Relaxed crystal structures

Cs2SnAs2O6 (P-3m1), relaxed in r2SCAN+rVV10:
{"group": "P-3m1", "cell": {"a": 5.602, "c": 7.207}, "sites": [["Cs", "2d", "1/3", "2/3", 0.3938], ["Sn", "1a", 0, 0, 0], ["As", "2d", "1/3", "2/3", 0.9355], ["O", "6i", 0.1709, 0.8291, 0.8201]]}

CsSbAs2O6 (P-3m1), relaxed in r2SCAN+rVV10:
{"group": "P-3m1", "cell": {"a": 5.525, "c": 7.598}, "sites": [["Cs", "1b", 0, 0, 0.5], ["Sb", "1a", 0, 0, 0], ["As", "2d", "1/3", "2/3", 0.9632], ["O", "6i", 0.1697, 0.8303, 0.845]]}

TlSbAs2O6 (P-3m1), relaxed in r2SCAN+rVV10:
{"group": "P-3m1", "cell": {"a": 5.521, "c": 7.126}, "sites": [["Tl", "1b", 0, 0, 0.5], ["Sb", "1a", 0, 0, 0], ["As", "2d", "1/3", "2/3", 0.9584], ["O", "6i", 0.1691, 0.8309, 0.8336]]}

CsAs3O6 (P-3m1), relaxed in r2SCAN+rVV10:
{"group": "P-3m1", "cell": {"a": 5.322, "c": 7.473}, "sites": [["Cs", "1b", 0, 0, 0.5], ["As", "1a", 0, 0, 0], ["As", "2d", "1/3", "2/3", 0.9787], ["O", "6i", 0.1636, 0.8364, 0.8539]]}

Ag2SnAs2O6 (P-3m1), relaxed in r2SCAN:
{"group": "P-3m1", "cell": {"a": 5.65, "c": 5.533}, "sites": [["Ag", "2d", "1/3", "2/3", 0.4098], ["Sn", "1a", 0, 0, 0], ["As", "2d", "1/3", "2/3", 0.9474], ["O", "6i", 0.1764, 0.8236, 0.7878]]}

CdAsBr2 (P-3m1), relaxed in r2SCAN+rVV10:
{"group": "P-3m1", "cell": {"a": 3.833, "c": 17.383}, "sites": [["As", "2d", "1/3", "2/3", 0.0375], ["Br", "2c", 0, 0, 0.2189], ["Cd", "2d", "1/3", "2/3", 0.6866], ["Br", "2d", "1/3", "2/3", 0.4077]]}

MgAsBr2 (P-3m1), relaxed in r2SCAN+rVV10:
{"group": "P-3m1", "cell": {"a": 3.737, "c": 17.402}, "sites": [["As", "2d", "1/3", "2/3", 0.0382], ["Br", "2c", 0, 0, 0.2291], ["Mg", "2d", "1/3", "2/3", 0.6829], ["Br", "2d", "1/3", "2/3", 0.4051]]}

MgAs2Br2 (P-3m1), relaxed in r2SCAN+rVV10:
{"group": "P-3m1", "cell": {"a": 3.691, "c": 11.133}, "sites": [["As", "2d", "1/3", "2/3", 0.0602], ["Mg", "1b", 0, 0, 0.5], ["Br", "2d", "1/3", "2/3", 0.6391]]}

LuAsOBr (P-3m1), relaxed in r2SCAN+rVV10:
{"group": "P-3m1", "cell": {"a": 3.687, "c": 14.594}, "sites": [["As", "2d", "1/3", "2/3", 0.0459], ["Br", "2c", 0, 0, 0.2729], ["Lu", "2d", "1/3", "2/3", 0.5961], ["O", "2d", "1/3", "2/3", 0.4425]]}

YAsOCl (P-3m1), relaxed in r2SCAN+rVV10:
{"group": "P-3m1", "cell": {"a": 3.727, "c": 14.132}, "sites": [["As", "2d", "1/3", "2/3", 0.0471], ["Cl", "2c", 0, 0, 0.2736], ["Y", "2d", "1/3", "2/3", 0.6023], ["O", "2d", "1/3", "2/3", 0.4398]]}

LuAsOBr (P-3m1), relaxed in r2SCAN:
{"group": "P-3m1", "cell": {"a": 3.702, "c": 15.282}, "sites": [["As", "2d", "1/3", "2/3", 0.0438], ["Br", "2c", 0, 0, 0.2828], ["Lu", "2d", "1/3", "2/3", 0.5919], ["O", "2d", "1/3", "2/3", 0.445]]}
